Relaxed surfaces of WCr2O6 (P42/mnm)

Miller indices refer to the conventional cell with roughly a = 4.6 Å, c = 8.8 Å. A slab's termination, or an adsorbate's site, needn't be the most stable one. Unless it was free, the lattice is the bulk crystal's, which may come from another functional.

A (001) slab (4 Cr, 12 O and 2 W atoms), relaxed in r2SCAN:
18
Lattice="4.5876 0 0 0 4.5876 0 0 0 22.0737" pbc="T T F"
O 1.338 1.338 7.437
O 3.249 3.249 7.437
Cr 0 0 7.579
W 2.294 2.294 8.698
O 3.665 0.922 8.854
O 0.922 3.665 8.854
O 1.41 1.41 10.223
O 3.177 3.177 10.223
Cr 0 0 10.366
Cr 2.294 2.294 11.707
O 3.704 0.883 11.851
O 0.883 3.704 11.851
O 1.372 1.372 13.22
O 3.216 3.216 13.22
W 0 0 13.376
Cr 2.294 2.294 14.495
O 3.632 0.956 14.637
O 0.956 3.632 14.637

A (001) slab with OH added as an adsorbate (8 Cr, 1 H, 25 O and 4 W atoms, net moment 1 μB), relaxed in r2SCAN with the first 18 atoms held:
38
Lattice="4.5876 4.5876 0 -4.5876 4.5876 0 0 0 22.0737" pbc="T T F"
O 1.338 1.338 6.187
O -1.338 3.249 6.187
O 3.249 3.249 6.187
O 1.338 5.926 6.187
Cr 0 0 6.329
Cr 0 4.588 6.329
W -2.294 2.294 7.448
W 2.294 2.294 7.448
O -0.922 0.922 7.604
O -3.665 3.665 7.604
O 0.922 3.665 7.604
O -0.922 5.51 7.604
O 1.41 1.41 8.973
O -1.41 3.177 8.973
O 3.177 3.177 8.973
O 1.41 5.998 8.973
Cr 0 0 9.116
Cr 0 4.588 9.116
Cr -2.294 2.294 10.457
Cr -2.284 6.872 10.465
O -0.876 0.875 10.609
O -3.711 3.711 10.607
O 0.898 3.69 10.572
O -0.885 5.473 10.581
O -1.372 3.21 11.953
O 1.378 5.959 11.954
W 0.031 4.557 12.094
O -3.198 5.96 12.053
O -1.373 7.786 12.054
W -4.586 4.585 12.152
Cr -2.293 2.294 13.238
O 0.975 3.613 13.304
O -0.927 5.514 13.346
Cr -2.225 6.812 13.322
O -0.962 0.962 13.378
O -3.624 3.624 13.383
O 2.236 2.351 15.071
H 1.579 3.007 15.338

A (001) slab (8 Cr, 24 O and 4 W atoms), relaxed in HSE06+D4 with the first 18 atoms held:
36
Lattice="4.5876 4.5876 0 -4.5876 4.5876 0 0 0 22.0737" pbc="T T F"
O 1.338 1.338 6.187
O -1.338 3.249 6.187
O 3.249 3.249 6.187
O 1.338 5.926 6.187
Cr 0 0 6.329
Cr 0 4.588 6.329
W -2.294 2.294 7.448
W 2.294 2.294 7.448
O -0.922 0.922 7.604
O -3.665 3.665 7.604
O 0.922 3.665 7.604
O -0.922 5.51 7.604
O 1.41 1.41 8.973
O -1.41 3.177 8.973
O 3.177 3.177 8.973
O 1.41 5.998 8.973
Cr 0 0 9.116
Cr 0 4.588 9.116
Cr -2.294 2.294 10.447
Cr 2.294 2.294 10.447
O -0.879 0.879 10.596
O -3.709 3.709 10.596
O 0.879 3.709 10.596
O -0.879 5.467 10.596
O 1.369 1.369 11.96
O -1.369 3.218 11.96
O 3.218 3.218 11.96
O 1.369 5.957 11.96
W 0 0 12.105
W 0 4.588 12.105
Cr -2.294 2.294 13.224
Cr 2.294 2.294 13.224
O -0.952 0.952 13.36
O -3.636 3.636 13.36
O 0.952 3.636 13.36
O -0.952 5.539 13.36

A (001) slab with OH added as an adsorbate (8 Cr, 1 H, 25 O and 4 W atoms, net moment 1 μB), relaxed in HSE06+D4 with the first 18 atoms held:
38
Lattice="4.5876 4.5876 0 -4.5876 4.5876 0 0 0 22.0737" pbc="T T F"
O 1.338 1.338 6.187
O -1.338 3.249 6.187
O 3.249 3.249 6.187
O 1.338 5.926 6.187
Cr 0 0 6.329
Cr 0 4.588 6.329
W -2.294 2.294 7.448
W 2.294 2.294 7.448
O -0.922 0.922 7.604
O -3.665 3.665 7.604
O 0.922 3.665 7.604
O -0.922 5.51 7.604
O 1.41 1.41 8.973
O -1.41 3.177 8.973
O 3.177 3.177 8.973
O 1.41 5.998 8.973
Cr 0 0 9.116
Cr 0 4.588 9.116
Cr -2.294 2.294 10.446
Cr -2.283 6.87 10.451
O -0.87 0.87 10.605
O -3.715 3.715 10.603
O 0.894 3.694 10.567
O -0.882 5.47 10.573
O -1.368 3.212 11.942
O 1.376 5.956 11.942
O -3.199 5.962 12.04
O -1.374 7.786 12.04
W -4.585 4.585 12.127
W 0.03 4.557 12.073
Cr -2.293 2.293 13.215
O -0.956 0.956 13.346
O -3.628 3.628 13.348
O 0.97 3.618 13.275
O -0.929 5.516 13.311
Cr -2.228 6.815 13.291
O 2.23 2.357 15.024
H 1.576 3.011 15.291
